Relaxed structures: R-3 Ba2BiSbO6(10-14) on I-42d CuGaSe2(101)

2 cells of Ba2BiSbO6(10-14) on 3 of CuGaSe2(101), with [12-3-1] along [1-3-1]; the film is strained by +2.0% and −1.8% in the plane and −0.3% along its normal. The learned potential PET-MAD placed the film on the substrate, for up to three pairs of terminations. DFT then relaxed up to 6 Å on each side of the interface, with the rest of the substrate held and the rest of the film rigid, and the same atoms of each slab alone.

The interface (24 Ba, 12 Bi, 30 Cu, 30 Ga, 72 O, 12 Sb and 60 Se atoms), relaxed in r2SCAN+rVV10:
240
Lattice="8.3915 6.1885 0 -8.3915 6.1885 0 0 0 56" pbc="T T F"
Se -1.78 1.667 6.721
Se -4.577 7.855 6.721
Se 1.018 7.855 6.721
Cu -0.081 0.382 7.411
Cu -2.878 6.571 7.411
Cu 2.717 6.571 7.411
Cu -0.322 2.949 8.006
Cu -3.119 9.137 8.006
Cu 2.475 9.137 8.006
Se -6.889 5.226 8.304
Se -1.294 5.226 8.304
Se 4.3 5.226 8.304
Ga -5.51 7.199 8.812
Ga 0.085 7.199 8.812
Ga 5.679 7.199 8.812
Se 1.42 2.841 9.557
Se -1.377 9.029 9.557
Se 4.217 9.029 9.557
Ga -2.793 4.752 10.154
Ga 2.802 4.752 10.154
Ga 0.004 10.941 10.154
Se -4.199 6.607 10.792
Se 1.395 6.607 10.792
Se 6.989 6.607 10.792
Cu -0.005 2.265 11.396
Cu -2.803 8.454 11.396
Cu 2.792 8.454 11.396
Se -1.377 4.126 12.019
Se 4.217 4.126 12.019
Se 1.42 10.314 12.019
Cu -5.594 5.989 12.643
Cu 0 5.989 12.643
Cu 5.594 5.989 12.643
Se 1.399 1.654 13.248
Se -1.399 7.842 13.248
Se 4.196 7.842 13.248
Ga -2.797 3.527 13.891
Ga 2.797 3.527 13.891
Ga 0 9.715 13.891
Se -4.217 5.39 14.514
Se 1.377 5.39 14.514
Se 6.971 5.39 14.514
Ga 0 1.065 15.138
Ga -2.797 7.253 15.138
Ga 2.797 7.253 15.138
Se -1.399 2.938 15.781
Se -4.196 9.126 15.781
Se 1.399 9.126 15.781
Cu -5.594 4.791 16.386
Cu 0 4.791 16.386
Cu 5.594 4.791 16.386
Se -6.971 6.654 17.009
Se -1.377 6.654 17.009
Se 4.217 6.654 17.009
Cu -2.797 2.329 17.633
Cu 2.797 2.329 17.633
Cu 0 8.518 17.633
Se -4.196 4.183 18.238
Se 1.399 4.183 18.238
Se -1.399 10.371 18.238
Ga -2.797 6.055 18.881
Ga 2.797 6.055 18.881
Ga 0 12.244 18.881
Se -1.42 1.73 19.505
Se -4.217 7.919 19.505
Se 1.377 7.919 19.505
Ga 0 3.593 20.128
Ga -2.797 9.782 20.128
Ga 2.797 9.782 20.128
Se -6.993 5.466 20.771
Se -1.399 5.466 20.771
Se 4.196 5.466 20.771
Cu -5.594 7.32 21.376
Cu 0 7.32 21.376
Cu 5.594 7.32 21.376
Se 1.42 2.994 22
Se -1.377 9.183 22
Se 4.217 9.183 22
Cu -2.797 4.858 22.623
Cu 2.797 4.858 22.623
Cu 0 11.046 22.623
Se -4.196 6.711 23.228
Se 1.399 6.711 23.228
Se 6.993 6.711 23.228
Ga 0 2.396 23.871
Ga -2.797 8.584 23.871
Ga 2.797 8.584 23.871
Se -1.42 4.259 24.495
Se 4.174 4.259 24.495
Se 1.377 10.447 24.495
Ga -5.594 6.122 25.119
Ga 0 6.122 25.119
Ga 5.594 6.122 25.119
Se -1.372 8.02 25.737
Se 1.387 1.787 25.792
Se 4.182 7.962 25.794
Cu 2.783 3.646 26.344
Cu -2.784 3.613 26.358
Cu 0.063 9.842 26.432
Se -4.199 5.48 26.941
Se 1.454 5.531 26.966
Se 7.038 5.538 26.971
Cu -2.848 7.367 27.474
Cu 0.084 1.148 27.732
Cu 2.928 7.299 27.755
Se -1.4 2.997 28.223
Se -4.16 9.252 28.162
Se 1.458 9.129 28.276
Ga -0.009 4.918 28.778
Ga 5.604 4.948 28.827
Ga -5.703 4.956 28.768
Se -1.517 6.71 29.32
Se 4.197 6.705 29.746
Se -6.958 6.797 29.686
Ga -0.165 8.511 30.005
Ga 2.893 2.507 30.071
Ga -2.606 2.269 30.22
Se -3.816 4.568 30.328
Se -1.139 10.67 30.479
Se 1.408 4.361 30.636
O -1.558 1.808 31.633
O -4.432 8.361 31.568
O 0.11 7.762 31.698
O -4.581 5.054 31.889
Ba -2.35 6.533 32.779
Bi -0.475 3.143 32.996
Bi -0.121 9.356 33.146
Sb -4.352 3.227 33.214
Ba -6.485 6.336 33.228
Ba 1.816 6.436 33.219
Sb 3.91 3.103 33.283
Ba 6.055 6.108 33.26
O -2.565 9.573 33.353
O 2.015 2.8 33.492
O -2.356 3.993 33.507
O 1.95 9.084 33.573
O 3.734 4.84 34.18
O -4.167 7.772 34.459
O -0.554 1.569 34.599
O -4.72 4.655 34.594
O -0.517 7.78 34.624
O 4.387 7.998 34.699
O 0.094 4.983 34.776
O -0.047 11.178 34.775
Sb -0.231 0.199 36.148
Ba -2.294 3.335 36.148
Ba 1.789 3.3 36.142
Sb -0.212 6.382 36.129
O -6.687 6.76 36.083
O 1.723 6.804 36.138
O 6.219 5.989 36.222
O -2.151 6.059 36.232
Bi -4.391 6.284 36.154
Bi 3.992 6.434 36.197
Ba -2.32 9.396 36.178
Ba 1.841 9.501 36.184
O -0.465 1.672 37.464
O -0.465 7.86 37.464
O -4.645 4.573 37.649
O 3.746 4.573 37.649
O 0.049 5.051 37.653
O 0.049 11.239 37.653
O -4.137 7.95 37.837
O 4.254 7.95 37.837
Sb -4.38 3.265 39.15
Sb 4.012 3.265 39.15
O -2.436 3.643 39.117
Ba -2.268 6.358 39.138
Ba 6.123 6.358 39.138
O -2.436 9.832 39.117
O 2.068 2.889 39.181
Bi -0.184 3.265 39.15
Ba -6.49 6.36 39.162
Ba 1.902 6.36 39.162
O 2.068 9.078 39.181
Bi -0.184 9.453 39.15
O -4.625 4.766 40.462
O 3.767 4.766 40.462
O -0.414 1.479 40.647
O -0.414 7.667 40.647
O -4.111 8.145 40.651
O 4.28 8.145 40.651
O 0.095 4.856 40.836
O 0.094 11.044 40.836
Sb -0.148 0.171 42.148
Ba 1.963 3.264 42.136
Bi -4.344 6.359 42.148
Sb -0.148 6.359 42.148
Bi 4.048 6.359 42.148
O -6.596 6.738 42.115
O 1.795 6.738 42.115
Ba 1.963 9.453 42.136
Ba -2.258 3.266 42.16
O -2.092 5.984 42.179
O 6.299 5.984 42.179
Ba -2.258 9.454 42.16
O -0.393 1.672 43.46
O -0.393 7.86 43.46
O -4.574 4.573 43.645
O 3.818 4.573 43.645
O 0.121 5.051 43.649
O 0.121 11.239 43.649
O -4.066 7.95 43.834
O 4.326 7.95 43.834
O 2.096 2.927 45.114
Bi -0.127 3.351 45.131
O -2.384 3.585 45.143
O 2.096 9.115 45.114
Bi -0.127 9.54 45.131
O -2.384 9.774 45.143
Sb -4.34 3.247 45.169
Sb 4.051 3.248 45.169
Ba -6.254 6.38 45.156
Ba -2.275 6.374 45.154
Ba 2.137 6.38 45.156
Ba 6.116 6.374 45.154
O -0.003 5.373 46.393
O -0.004 11.561 46.393
O -4.526 4.627 46.544
O 3.866 4.627 46.544
O -4.147 7.876 46.502
O 4.245 7.876 46.502
O -0.283 2.137 47.336
O -0.283 8.325 47.336
Sb -0.113 0.282 48.006
O -2.092 6.441 48.003
O 6.299 6.441 48.003
Sb -0.112 6.47 48.006
O -6.562 6.862 47.998
O 1.83 6.862 47.998
Ba 1.95 3.553 48.188
Ba -2.28 3.686 48.181
Ba 1.95 9.741 48.188
Ba -2.28 9.874 48.181
Bi -4.32 6.897 48.43
Bi 4.072 6.897 48.43
O -0.019 5.018 49.231
O -0.019 11.206 49.231
O -4.296 8.744 49.28
O 4.095 8.744 49.28

The strained slab of R-3 Ba2BiSbO6(10-14) alone (24 Ba, 12 Bi, 72 O and 12 Sb atoms), relaxed in r2SCAN+rVV10:
120
Lattice="8.3915 6.1885 0 -8.3915 6.1885 0 0 0 30.72" pbc="T T F"
O -0.227 0.862 6.744
O -0.227 7.051 6.744
O -4.508 4.575 6.771
O 3.883 4.575 6.771
Bi -0.209 2.712 7.579
Bi -0.209 8.9 7.579
Ba -2.248 5.929 7.837
Ba 6.144 5.929 7.837
Ba -6.476 6.051 7.837
Ba 1.916 6.051 7.837
O 2.026 2.792 8.038
Sb 3.974 3.148 8.014
O -2.437 3.184 8.026
O 2.026 8.98 8.038
Sb 3.974 9.336 8.014
O -2.437 9.372 8.026
O -4.254 7.478 8.663
O 4.137 7.478 8.663
O -0.37 1.73 9.498
O -0.018 4.979 9.475
O -0.37 7.919 9.498
O -0.018 11.167 9.475
O -4.517 4.265 9.615
O 3.874 4.265 9.615
Sb -0.189 0.18 10.843
Ba -2.241 3.24 10.848
Sb -0.189 6.369 10.843
Ba -2.241 9.429 10.848
Ba 1.73 3.23 10.853
O -2.149 6.048 10.862
O 6.242 6.048 10.862
Bi -4.399 6.254 10.889
Bi 3.992 6.254 10.889
O -6.622 6.674 10.88
O 1.769 6.674 10.88
Ba 1.73 9.418 10.853
O -0.464 1.666 12.174
O -0.464 7.855 12.174
O -4.644 4.568 12.359
O 3.748 4.568 12.359
O 0.05 5.046 12.363
O 0.05 11.234 12.363
O -4.136 7.945 12.548
O 4.256 7.945 12.548
O -2.435 3.638 13.827
Ba -2.267 6.353 13.848
Ba 6.125 6.353 13.848
O -2.435 9.827 13.827
O 2.069 2.884 13.892
Sb -4.378 3.26 13.86
Bi -0.182 3.26 13.861
Sb 4.013 3.26 13.86
Ba -6.488 6.355 13.872
Ba 1.903 6.355 13.872
O 2.069 9.073 13.892
Bi -0.183 9.448 13.861
O -4.623 4.761 15.173
O 3.768 4.761 15.173
O -0.412 1.474 15.357
O -0.412 7.662 15.357
O -4.109 8.14 15.361
O 4.282 8.14 15.361
O 0.096 4.851 15.546
O 0.096 11.039 15.546
Ba 1.965 3.259 16.847
O -6.595 6.732 16.826
O 1.797 6.732 16.826
Ba 1.965 9.447 16.847
Sb -0.147 0.166 16.859
Ba -2.257 3.261 16.87
O -2.091 5.979 16.89
O 6.301 5.978 16.89
Bi -4.343 6.354 16.859
Sb -0.147 6.354 16.859
Bi 4.049 6.354 16.859
Ba -2.257 9.449 16.87
O -0.392 1.666 18.171
O -0.392 7.855 18.171
O -4.572 4.568 18.356
O 3.819 4.568 18.356
O 0.122 5.046 18.36
O 0.122 11.234 18.36
O -4.064 7.945 18.544
O 4.327 7.945 18.544
O 2.098 2.922 19.824
Bi -0.126 3.346 19.842
O 2.098 9.11 19.824
Bi -0.126 9.534 19.842
Sb -4.339 3.242 19.88
Sb 4.053 3.242 19.88
O -2.382 3.58 19.853
Ba -6.253 6.375 19.867
Ba -2.274 6.369 19.865
Ba 2.139 6.375 19.867
Ba 6.118 6.369 19.865
O -2.382 9.768 19.853
O -0.002 5.367 21.104
O -0.002 11.556 21.104
O -4.145 7.871 21.212
O 4.246 7.871 21.212
O -4.524 4.622 21.255
O 3.867 4.622 21.255
O -0.282 2.132 22.046
O -0.282 8.32 22.046
Sb -0.111 0.277 22.716
O -2.091 6.436 22.714
O 6.3 6.436 22.714
Sb -0.111 6.465 22.716
O -6.561 6.856 22.708
O 1.831 6.856 22.708
Ba 1.951 3.547 22.899
Ba -2.278 3.68 22.891
Ba 1.951 9.736 22.899
Ba -2.278 9.869 22.891
Bi -4.318 6.892 23.14
Bi 4.073 6.892 23.14
O -0.017 5.012 23.941
O -0.017 11.201 23.941
O -4.295 8.739 23.991
O 4.097 8.739 23.991

The interface (24 Ba, 12 Bi, 30 Cu, 30 Ga, 72 O, 12 Sb and 60 Se atoms), relaxed in r2SCAN+rVV10:
240
Lattice="8.3915 6.1885 0 -8.3915 6.1885 0 0 0 56" pbc="T T F"
Se -1.78 1.667 6.685
Se -4.577 7.855 6.685
Se 1.018 7.855 6.685
Cu -0.081 0.382 7.375
Cu -2.878 6.571 7.375
Cu 2.717 6.571 7.375
Cu -0.322 2.949 7.971
Cu -3.119 9.137 7.971
Cu 2.475 9.137 7.971
Se -6.889 5.226 8.268
Se -1.294 5.226 8.268
Se 4.3 5.226 8.268
Ga -5.51 7.199 8.777
Ga 0.085 7.199 8.777
Ga 5.679 7.199 8.777
Se 1.42 2.841 9.521
Se -1.377 9.029 9.521
Se 4.217 9.029 9.521
Ga -2.793 4.752 10.118
Ga 2.802 4.752 10.118
Ga 0.004 10.941 10.118
Se -4.199 6.607 10.757
Se 1.395 6.607 10.757
Se 6.989 6.607 10.757
Cu -0.005 2.265 11.36
Cu -2.803 8.454 11.36
Cu 2.792 8.454 11.36
Se -1.377 4.126 11.983
Se 4.217 4.126 11.983
Se 1.42 10.314 11.983
Cu -5.594 5.989 12.607
Cu 0 5.989 12.607
Cu 5.594 5.989 12.607
Se 1.399 1.654 13.212
Se -1.399 7.842 13.212
Se 4.196 7.842 13.212
Ga -2.797 3.527 13.855
Ga 2.797 3.527 13.855
Ga 0 9.715 13.855
Se -4.217 5.39 14.479
Se 1.377 5.39 14.479
Se 6.971 5.39 14.479
Ga 0 1.065 15.102
Ga -2.797 7.253 15.102
Ga 2.797 7.253 15.102
Se -1.399 2.938 15.745
Se -4.196 9.126 15.745
Se 1.399 9.126 15.745
Cu -5.594 4.791 16.35
Cu 0 4.791 16.35
Cu 5.594 4.791 16.35
Se -6.971 6.654 16.974
Se -1.377 6.654 16.974
Se 4.217 6.654 16.974
Cu -2.797 2.329 17.598
Cu 2.797 2.329 17.598
Cu 0 8.518 17.598
Se -4.196 4.183 18.202
Se 1.399 4.183 18.202
Se -1.399 10.371 18.202
Ga -2.797 6.055 18.845
Ga 2.797 6.055 18.845
Ga 0 12.244 18.845
Se -1.42 1.73 19.469
Se -4.217 7.919 19.469
Se 1.377 7.919 19.469
Ga 0 3.593 20.093
Ga -2.797 9.782 20.093
Ga 2.797 9.782 20.093
Se -6.993 5.466 20.736
Se -1.399 5.466 20.736
Se 4.196 5.466 20.736
Cu -5.594 7.32 21.34
Cu 0 7.32 21.34
Cu 5.594 7.32 21.34
Se 1.42 2.994 21.964
Se -1.377 9.183 21.964
Se 4.217 9.183 21.964
Cu -2.797 4.858 22.588
Cu 2.797 4.858 22.588
Cu 0 11.046 22.588
Se -4.196 6.711 23.192
Se 1.399 6.711 23.192
Se 6.993 6.711 23.192
Ga 0 2.396 23.835
Ga -2.797 8.584 23.835
Ga 2.797 8.584 23.835
Se -1.42 4.259 24.459
Se 4.174 4.259 24.459
Se 1.377 10.447 24.459
Ga -5.594 6.122 25.083
Ga 0 6.122 25.083
Ga 5.594 6.122 25.083
Se 1.417 1.807 25.729
Se -1.38 8.004 25.723
Se 4.17 7.968 25.735
Cu -2.829 3.629 26.293
Cu 2.789 3.675 26.389
Cu 0.042 9.849 26.392
Se 1.433 5.589 26.939
Se 7.046 5.565 26.922
Se -4.226 5.453 26.966
Cu -2.762 7.243 27.505
Cu 0.126 1.193 27.677
Cu 2.88 7.407 27.69
Se -1.354 3.036 28.077
Se -4.022 9.237 28.081
Se 1.351 9.15 28.293
Ga -0.114 5.009 28.709
Ga 5.539 5.095 28.768
Ga -5.586 4.808 28.888
Ga 2.377 2.674 29.241
Se -1.599 6.729 29.514
Se -6.958 6.732 29.603
Se 4.239 6.873 29.596
Ga -2.502 2.407 30.098
Ga -0.27 8.654 30.09
Se -1.246 10.831 30.448
Se 1.366 4.393 30.454
Se -4.038 4.192 30.641
O -1.485 2.145 31.637
O -0.038 8.202 31.882
O 3.686 5.321 32.32
O -4.829 6.01 32.752
Bi -0.792 3.75 33.031
Ba -7.043 7.05 33.146
Ba -2.593 7.039 33.145
Ba 1.603 6.733 33.176
Ba 5.583 6.763 33.185
Bi -0.486 9.922 33.192
Sb -4.803 4.187 33.373
O 1.606 10.458 33.421
O 1.641 3.831 33.544
Sb 3.602 3.889 33.543
O -2.856 9.726 33.523
O -2.807 4.211 33.572
O 3.553 8.466 33.833
O -4.923 8.288 34.327
O -0.617 5.738 34.681
O 7.563 5.735 34.731
O -0.612 2.4 34.767
O -0.311 8.559 34.919
O 3.694 5.015 35.134
O -4.802 4.853 35.236
O -7.079 6.834 36.135
Sb -0.646 0.843 36.202
Ba 1.39 3.882 36.234
Bi -4.793 6.924 36.187
Sb -0.561 7.002 36.202
O -2.517 7.301 36.162
Ba -2.644 3.911 36.281
O 1.388 6.69 36.34
Bi 3.589 6.973 36.304
O 5.816 7.356 36.338
Ba -2.626 10.026 36.301
Ba 1.41 10.168 36.295
O -0.86 5.543 37.545
O -0.86 11.732 37.545
O -0.346 2.164 37.734
O 3.351 2.642 37.73
O -0.346 8.352 37.734
O 3.351 8.83 37.73
O -4.532 5.454 37.919
O 3.859 5.453 37.919
O -2.831 3.571 39.199
Sb -4.775 3.95 39.231
Bi -0.579 3.95 39.231
Sb 3.617 3.95 39.231
Ba -6.885 7.043 39.243
Ba -2.663 7.045 39.22
Ba 1.507 7.043 39.243
Ba 5.728 7.045 39.22
O -2.831 9.76 39.199
Bi -0.579 10.139 39.231
O 1.673 4.325 39.263
O 1.673 10.514 39.263
O -5.02 8.638 40.544
O 3.372 8.638 40.544
O -4.506 5.258 40.732
O 3.885 5.258 40.732
O -0.809 5.736 40.728
O 7.583 5.736 40.728
O -0.301 2.359 40.917
O -0.3 8.548 40.917
Sb -0.543 0.856 42.23
Ba -2.653 3.949 42.241
Ba 1.568 3.951 42.218
O -6.991 6.666 42.197
O 1.4 6.666 42.197
Bi -4.739 7.044 42.23
Sb -0.543 7.044 42.23
Bi 3.653 7.044 42.23
Ba -2.653 10.138 42.241
Ba 1.568 10.139 42.218
O -2.487 7.42 42.261
O 5.904 7.42 42.261
O -0.788 5.543 43.542
O -0.788 11.732 43.542
O -0.274 2.164 43.731
O 3.423 2.642 43.727
O -0.274 8.352 43.731
O 3.423 8.83 43.727
O -4.46 5.454 43.915
O 3.931 5.454 43.915
O -2.74 3.623 45.146
O -2.74 9.811 45.146
Bi -0.512 4 45.211
Ba -6.706 7.039 45.201
Ba 1.685 7.039 45.201
Ba -2.72 7.079 45.202
Ba 5.671 7.079 45.202
Bi -0.512 10.189 45.211
Sb -4.689 3.952 45.253
Sb 3.703 3.953 45.253
O 1.742 4.247 45.257
O 1.742 10.435 45.257
O -0.598 6.071 46.412
O 7.793 6.071 46.412
O -4.836 8.492 46.475
O 3.555 8.492 46.475
O -4.498 5.235 46.716
O 3.893 5.235 46.716
O -0.366 2.832 47.412
O -0.366 9.021 47.412
Sb -0.506 0.962 48.039
O -6.919 7.135 48.023
O 1.472 7.135 48.023
Sb -0.506 7.15 48.039
O -2.449 7.504 48.051
O 5.942 7.504 48.051
Ba -2.576 4.235 48.291
Ba 1.654 4.36 48.25
Ba -2.576 10.423 48.291
Ba 1.654 10.549 48.25
Bi -4.694 7.552 48.449
Bi 3.698 7.552 48.449
O 3.669 3.204 49.311
O -0.579 5.703 49.271
O 3.669 9.392 49.311
O -0.579 11.891 49.271

The strained slab of R-3 Ba2BiSbO6(10-14) alone (24 Ba, 12 Bi, 72 O and 12 Sb atoms), relaxed in r2SCAN+rVV10:
120
Lattice="8.3915 6.1885 0 -8.3915 6.1885 0 0 0 30.24" pbc="T T F"
O -0.607 1.592 6.557
O -4.739 5.268 6.579
O 3.652 5.267 6.579
O -0.607 7.78 6.557
Bi -0.631 3.435 7.407
Bi -0.631 9.623 7.407
Ba -6.978 6.628 7.608
Ba 1.414 6.628 7.608
Ba -2.752 6.753 7.589
Ba 5.639 6.753 7.589
O -2.873 3.497 7.825
Sb -4.818 3.842 7.825
Sb 3.574 3.842 7.825
O 1.597 3.862 7.835
O -2.872 9.686 7.825
O 1.597 10.051 7.835
O -4.963 8.162 8.453
O 3.429 8.162 8.453
O -0.806 5.739 9.142
O 7.586 5.739 9.142
O -0.493 2.484 9.365
O -4.732 4.937 9.443
O 3.659 4.937 9.443
O -0.493 8.673 9.365
Sb -0.634 0.842 10.601
Ba 1.378 3.946 10.646
O -7.062 6.748 10.598
O 1.329 6.748 10.599
Sb -0.634 7.03 10.601
Ba 1.378 10.134 10.646
Ba -2.61 3.898 10.652
Bi -4.816 6.98 10.653
Bi 3.576 6.98 10.653
O -2.586 7.346 10.683
O 5.805 7.346 10.683
Ba -2.609 10.086 10.652
O -0.872 5.535 11.935
O -0.872 11.723 11.935
O -0.358 2.155 12.124
O 3.34 2.633 12.12
O -0.358 8.344 12.124
O 3.34 8.822 12.12
O -4.544 5.445 12.308
O 3.848 5.445 12.308
O -2.843 3.563 13.588
Sb -4.787 3.941 13.621
Bi -0.591 3.941 13.621
Sb 3.605 3.941 13.621
Ba -6.896 7.035 13.633
Ba -2.675 7.036 13.609
Ba 1.495 7.035 13.633
Ba 5.716 7.036 13.609
O -2.843 9.751 13.588
Bi -0.591 10.13 13.621
O 1.661 4.317 13.652
O 1.661 10.505 13.652
O -5.032 8.629 14.933
O 3.36 8.629 14.933
O -4.518 5.249 15.122
O 3.874 5.249 15.122
O -0.82 5.727 15.118
O 7.571 5.727 15.118
O -0.312 2.35 15.307
O -0.312 8.539 15.307
Sb -0.555 0.847 16.619
Ba -2.665 3.94 16.631
Ba 1.556 3.942 16.607
O -7.003 6.657 16.586
O 1.389 6.657 16.586
Bi -4.751 7.035 16.619
Sb -0.555 7.035 16.619
Bi 3.641 7.035 16.619
Ba -2.665 10.129 16.631
Ba 1.556 10.13 16.607
O -2.499 7.411 16.651
O 5.893 7.411 16.651
O -0.8 5.535 17.931
O -0.8 11.723 17.931
O -0.286 2.155 18.12
O 3.411 2.633 18.116
O -0.286 8.344 18.12
O 3.411 8.822 18.116
O -4.472 5.445 18.305
O 3.919 5.445 18.305
O -2.752 3.614 19.535
O -2.751 9.803 19.535
Sb -4.701 3.944 19.643
Sb 3.691 3.944 19.643
Bi -0.524 3.991 19.601
O 1.731 4.238 19.647
Ba -6.718 7.03 19.591
Ba 1.674 7.03 19.591
Ba -2.732 7.07 19.592
Ba 5.66 7.07 19.592
Bi -0.524 10.18 19.601
O 1.731 10.426 19.647
O -0.61 6.062 20.801
O 7.782 6.062 20.801
O -4.848 8.483 20.865
O 3.543 8.483 20.865
O -4.51 5.226 21.105
O 3.881 5.226 21.105
O -0.377 2.824 21.801
O -0.377 9.012 21.801
Sb -0.518 0.953 22.429
O -6.931 7.126 22.413
Sb -0.518 7.141 22.429
O 1.46 7.126 22.413
O -2.461 7.496 22.441
O 5.931 7.496 22.441
Ba 1.642 4.352 22.64
Ba 1.642 10.54 22.64
Ba -2.587 4.226 22.68
Ba -2.587 10.415 22.68
Bi -4.705 7.543 22.838
Bi 3.686 7.543 22.838
O 3.657 3.195 23.7
O -0.59 5.694 23.661
O 3.657 9.383 23.7
O -0.59 11.883 23.661
